Relaxed crystal structures

RbBa2IrO6 (P21/c), relaxed in r2SCAN:
{"group": "P2_1/c", "cell": {"a": 6.047, "b": 6.505, "c": 10.556, "beta": 124.32}, "sites": [["Rb", "2a", 0, 0, 0], ["Ba", "4e", 0.2268, 0.061, 0.7444], ["Ir", "2d", 0.5, 0, 0.5], ["O", "4e", 0.1953, 0.1535, 0.4583], ["O", "4e", 0.2923, 0.7445, 0.9327], ["O", "4e", 0.3987, 0.0541, 0.2973]]}

Ca2RuIrO6 (C2/m), relaxed in r2SCAN:
{"group": "C2/m", "cell": {"a": 9.755, "b": 3.159, "c": 7.282, "beta": 90.11}, "sites": [["Ca", "4i", 0.2488, 0, 0.7513], ["Ru", "2a", 0, 0, 0], ["Ir", "2c", 0, 0, 0.5], ["O", "4i", 0.0739, 0, 0.2489], ["O", "4i", 0.3732, 0, 0.452], ["O", "4i", 0.3731, 0, 0.0516]]}

Ca2RuIrO6 (P21/c), relaxed in r2SCAN:
{"group": "P2_1/n", "cell": {"a": 5.326, "b": 5.576, "c": 7.658, "beta": 89.58}, "sites": [["Ca", "4e", 0.9814, 0.064, 0.2492], ["Ru", "2b", 0.5, 0, 0], ["Ir", "2c", 0.5, 0, 0.5], ["O", "4e", 0.1033, 0.4702, 0.2525], ["O", "4e", 0.6911, 0.2964, 0.0524], ["O", "4e", 0.6956, 0.3051, 0.4504]]}

Ca2SnIrO6 (P21/c), relaxed in r2SCAN:
{"group": "P2_1/n", "cell": {"a": 5.426, "b": 5.68, "c": 7.757, "beta": 89.03}, "sites": [["Ca", "4e", 0.9822, 0.0582, 0.2494], ["Sn", "2b", 0.5, 0, 0], ["Ir", "2c", 0.5, 0, 0.5], ["O", "4e", 0.1053, 0.4596, 0.2444], ["O", "4e", 0.7002, 0.3029, 0.0528], ["O", "4e", 0.6938, 0.3018, 0.4462]]}

CuMg2IrO6 (R3), relaxed in r2SCAN:
{"group": "R3", "cell": {"a": 5.101, "c": 13.694}, "sites": [["Ir", "3a", 0, 0, 0.155], ["Cu", "3a", 0, 0, 0.8441], ["Mg", "3a", 0, 0, 0.3579], ["Mg", "3a", 0, 0, 0.6427], ["O", "9b", 0.3027, 0.003, 0.2432], ["O", "9b", 0.6786, 0.9769, 0.7495]]}

Sr2ZnIrO6 (P21/c), relaxed in r2SCAN:
{"group": "P2_1/n", "cell": {"a": 5.618, "b": 5.587, "c": 7.901, "beta": 89.92}, "sites": [["Sr", "4e", 0.9965, 0.0222, 0.2503], ["Zn", "2b", 0.5, 0, 0], ["Ir", "2c", 0.5, 0, 0.5], ["O", "4e", 0.0567, 0.4941, 0.241], ["O", "4e", 0.734, 0.2846, 0.0297], ["O", "4e", 0.7134, 0.2683, 0.4706]]}
